Relaxed crystal structures

LiTlF2 (P4/nmm), relaxed in r2SCAN:
{"group": "P4/nmm", "origin": 2, "cell": {"a": 3.866, "c": 7.795}, "sites": [["Li", "2c", 0.25, 0.25, 0.069], ["Tl", "2c", 0.25, 0.25, 0.6787], ["F", "2a", 0.75, 0.25, 0], ["F", "2c", 0.25, 0.25, 0.313]]}

Tl2AlF5 (Cmcm), relaxed in r2SCAN:
{"group": "Cmcm", "cell": {"a": 8.848, "b": 8.847, "c": 7.454}, "sites": [["Al", "4a", 0, 0, 0], ["Tl", "8g", 0.2488, 0.2544, 0.25], ["F", "4c", 0, 0.0093, 0.25], ["F", "8e", 0.2029, 0, 0], ["F", "8f", 0, 0.2028, 0.9895]]}

Li3AsF6 (C2/m), relaxed in r2SCAN:
{"group": "C2/m", "cell": {"a": 5.659, "b": 5.619, "c": 14.464, "beta": 93.01}, "sites": [["Li", "4i", 0.2498, 0, 0.0005], ["Li", "8j", 0.0182, 0.2513, 0.1367], ["As", "4i", 0.0707, 0, 0.6438], ["F", "4g", 0, 0.25, 0], ["F", "4i", 0.1861, 0, 0.4318], ["F", "4i", 0.2309, 0, 0.856], ["F", "4i", 0.2688, 0, 0.1364], ["F", "8j", 0.0397, 0.2299, 0.2904]]}

Li3AsF6 (Fmm2), relaxed in r2SCAN:
{"group": "Fmm2", "cell": {"a": 5.626, "b": 28.489, "c": 5.66}, "sites": [["Li", "4a", 0, 0, 0.25], ["Li", "4a", 0, 0, 0.7505], ["F", "8d", 0.25, 0, 0.0005], ["Li", "16e", 0.2513, 0.0692, 0.0001], ["F", "8c", 0, 0.0727, 0.7495], ["F", "8c", 0, 0.0692, 0.2504], ["As", "8c", 0, 0.1802, 0.8782], ["F", "16e", 0.2295, 0.147, -0.0012], ["F", "8c", 0, 0.219, 0.1225]]}

Li3AsF6 (C2/m), relaxed in r2SCAN:
{"group": "C2/m", "cell": {"a": 5.63, "b": 5.555, "c": 14.929, "beta": 92.95}, "sites": [["F", "4i", 0.2513, 0, 0.001], ["Li", "4g", 0, 0.2488, 0], ["F", "8j", 0.0191, 0.2484, 0.1361], ["Li", "4i", 0.2727, 0, 0.1379], ["Li", "4i", 0.7651, 0, 0.1281], ["As", "4i", 0.0225, 0, 0.3359], ["F", "4i", 0.2907, 0, 0.2784], ["F", "8j", 0.1206, 0.2287, 0.407]]}
